Relaxed structures: ScOBr on MgPSe3

In the stack, the two sheets are strained by up to about 3% to share a cell.

The stack (Br30Mg12O30P12Sc30Se36), relaxed in r2SCAN+rVV10:
150
Lattice="10.8624 0 0 0 19.4607 0 0 0 26.7664" pbc="T T F"
Se 9.064 1.041 6.996
Se 1.785 1.133 7.001
Se 5.452 1.094 6.993
Se 0.021 4.333 6.993
Se 3.633 4.283 6.996
Se 7.216 4.376 7.001
Se 9.065 7.527 6.994
Se 1.785 7.618 6.998
Se 5.451 7.579 6.989
Se 0.02 10.819 6.989
Se 3.632 10.769 6.991
Se 7.216 10.864 6.995
Se 9.064 14.016 6.992
Se 1.785 14.107 6.996
Se 5.45 14.069 6.986
Se 0.021 17.309 6.993
Se 3.632 17.258 6.994
Se 7.216 17.351 6.998
P 7.242 0 7.61
P 1.812 3.242 7.613
P 7.242 6.488 7.609
P 1.811 9.728 7.606
P 7.24 12.975 7.601
P 1.812 16.215 7.609
Mg 3.638 0 8.653
Mg 9.069 3.243 8.654
Mg 3.638 6.487 8.653
Mg 9.069 9.73 8.653
Mg 3.638 12.974 8.652
Mg 9.069 16.217 8.653
Mg -0.001 0.003 8.762
Mg 5.431 3.247 8.763
Mg -0.001 6.491 8.761
Mg 5.431 9.733 8.755
Mg 10.861 12.977 8.752
Mg 5.431 16.22 8.757
P 1.813 3.244 9.833
P 7.242 6.491 9.827
P 1.813 9.728 9.823
P 7.24 12.974 9.815
P 1.814 16.213 9.827
P 7.241 19.457 9.829
Se 7.272 2.108 10.443
Se 3.609 2.153 10.448
Se 10.851 2.203 10.448
Se 1.837 5.362 10.424
Se 9.035 5.398 10.436
Se 5.415 5.452 10.432
Se 3.611 8.645 10.438
Se 7.275 8.603 10.428
Se 10.852 8.693 10.442
Se 1.835 11.846 10.402
Se 5.412 11.93 10.406
Se 9.032 11.877 10.41
Se 3.611 15.122 10.434
Se 7.273 15.081 10.433
Se 10.852 15.171 10.436
Se 1.838 18.323 10.432
Se 5.415 18.409 10.424
Se 9.033 18.356 10.43
Br 2.119 0.179 13.963
Br 5.742 0.181 13.966
Br 9.36 0.181 13.965
Br 2.12 4.052 13.965
Br 5.742 4.053 13.962
Br 9.365 4.053 13.963
Br 2.113 7.948 13.958
Br 9.355 7.95 13.958
Br 5.735 7.951 13.958
Br 2.125 11.848 13.983
Br 5.748 11.845 13.983
Br 9.368 11.845 13.984
Br 2.113 15.745 13.96
Br 5.734 15.744 13.957
Br 9.356 15.741 13.96
Sc 0.308 0.172 15.925
Sc 3.929 0.171 15.925
Sc 7.55 0.172 15.926
Sc 0.308 4.061 15.925
Sc 3.93 4.061 15.925
Sc 7.55 4.061 15.924
Sc 0.308 7.952 15.924
Sc 3.928 7.954 15.923
Sc 7.549 7.953 15.923
Sc 0.31 11.847 15.936
Sc 3.93 11.847 15.935
Sc 7.551 11.846 15.936
Sc 0.308 15.74 15.924
Sc 3.929 15.739 15.923
Sc 7.549 15.739 15.923
O 0.308 2.117 16.607
O 3.93 2.117 16.606
O 7.55 2.117 16.606
O 0.308 6.007 16.605
O 3.929 6.008 16.604
O 7.55 6.008 16.604
O 0.308 9.899 16.606
O 3.929 9.899 16.605
O 7.55 9.898 16.606
O 0.309 13.794 16.607
O 3.929 13.794 16.606
O 7.55 13.794 16.607
O 0.308 17.685 16.604
O 3.929 17.684 16.603
O 7.549 17.685 16.604
O 2.118 0.171 17.118
O 5.739 0.17 17.121
O 9.361 0.17 17.12
O 2.119 4.063 17.12
O 5.739 4.063 17.119
O 9.361 4.062 17.12
O 2.118 7.953 17.118
O 5.739 7.954 17.118
O 9.36 7.953 17.117
O 2.12 11.847 17.129
O 5.74 11.847 17.128
O 9.362 11.847 17.129
O 2.119 15.739 17.118
O 5.738 15.738 17.117
O 9.361 15.739 17.119
Sc 2.119 2.117 17.798
Sc 5.74 2.117 17.798
Sc 9.36 2.116 17.799
Sc 2.119 6.008 17.798
Sc 5.739 6.009 17.798
Sc 9.36 6.008 17.799
Sc 2.119 9.899 17.8
Sc 5.739 9.899 17.8
Sc 9.36 9.899 17.8
Sc 2.119 13.794 17.801
Sc 5.74 13.794 17.801
Sc 9.361 13.794 17.801
Sc 2.119 17.684 17.797
Sc 5.739 17.684 17.798
Sc 9.36 17.685 17.799
Br 0.309 2.116 19.76
Br 3.929 2.117 19.76
Br 7.549 2.115 19.761
Br 0.309 6.008 19.761
Br 3.929 6.008 19.76
Br 7.549 6.009 19.761
Br 0.31 9.899 19.761
Br 3.929 9.9 19.761
Br 7.549 9.9 19.761
Br 0.309 13.793 19.762
Br 3.929 13.793 19.762
Br 7.549 13.792 19.763
Br 0.309 17.687 19.759
Br 3.929 17.686 19.76
Br 7.549 17.685 19.76
